Relaxed structures: P63/mmc Ti(10-11) on F-43m CdS(110)

6 cells of Ti(10-11) on 4 of CdS(110), with [1-10-1] along [1-1-2]; the film is strained by +4.6% and +0.0% in the plane and −2.6% along its normal. The learned potential PET-MAD placed the film on the substrate, for up to three pairs of terminations. DFT then relaxed up to 6 Å on each side of the interface, with the rest of the substrate held and the rest of the film rigid, and the same atoms of each slab alone.

The strained slab of P63/mmc Ti(10-11) alone (Ti72), relaxed in r2SCAN+rVV10:
72
Lattice="4.1451 5.862 0 -12.4352 5.862 0 0 0 24" pbc="T T F"
Ti -4.156 2.239 6.448
Ti 1.371 2.238 6.448
Ti -10.374 5.17 6.447
Ti -4.847 5.17 6.447
Ti 0.68 5.17 6.447
Ti -5.538 8.1 6.448
Ti -1.491 1.291 6.886
Ti -7.709 4.222 6.886
Ti -2.182 4.223 6.886
Ti -8.399 7.153 6.886
Ti -2.872 7.153 6.886
Ti -9.09 10.085 6.886
Ti -5.644 3.406 8.505
Ti -0.117 3.406 8.505
Ti -11.863 6.336 8.505
Ti -6.336 6.336 8.505
Ti -0.809 6.337 8.505
Ti -7.026 9.268 8.505
Ti -9.167 5.404 8.95
Ti -3.64 5.403 8.95
Ti 1.886 5.403 8.95
Ti -2.948 2.472 8.95
Ti -9.857 8.333 8.95
Ti -4.33 8.334 8.95
Ti -1.02 1.515 10.702
Ti -7.237 4.446 10.702
Ti -1.71 4.446 10.702
Ti -7.928 7.377 10.703
Ti -2.401 7.377 10.702
Ti -8.619 10.309 10.702
Ti -4.52 3.585 11.121
Ti 1.007 3.585 11.121
Ti -10.738 6.516 11.121
Ti -5.211 6.516 11.121
Ti 0.316 6.516 11.121
Ti -5.902 9.447 11.121
Ti -2.56 2.623 12.873
Ti -8.777 5.554 12.873
Ti -3.25 5.554 12.873
Ti 2.276 5.554 12.873
Ti -9.468 8.485 12.873
Ti -3.941 8.485 12.873
Ti 0.158 1.767 13.29
Ti -6.06 4.698 13.29
Ti -0.533 4.698 13.29
Ti -6.751 7.629 13.29
Ti -1.224 7.629 13.29
Ti -7.442 10.56 13.29
Ti -4.11 3.731 15.022
Ti 1.416 3.731 15.022
Ti -10.328 6.662 15.022
Ti -4.801 6.662 15.022
Ti 0.726 6.662 15.022
Ti -5.492 9.593 15.022
Ti -1.43 2.857 15.491
Ti -7.647 5.788 15.491
Ti -2.12 5.788 15.491
Ti 3.406 5.788 15.491
Ti -8.338 8.719 15.491
Ti -2.811 8.719 15.491
Ti 0.625 1.943 17.048
Ti -5.592 4.874 17.048
Ti -0.066 4.874 17.048
Ti -6.283 7.805 17.048
Ti -0.757 7.805 17.048
Ti -6.974 10.736 17.048
Ti -2.207 1.113 17.481
Ti -8.424 4.044 17.481
Ti -2.898 4.044 17.481
Ti 2.629 4.044 17.481
Ti -9.115 6.975 17.481
Ti -3.588 6.975 17.481
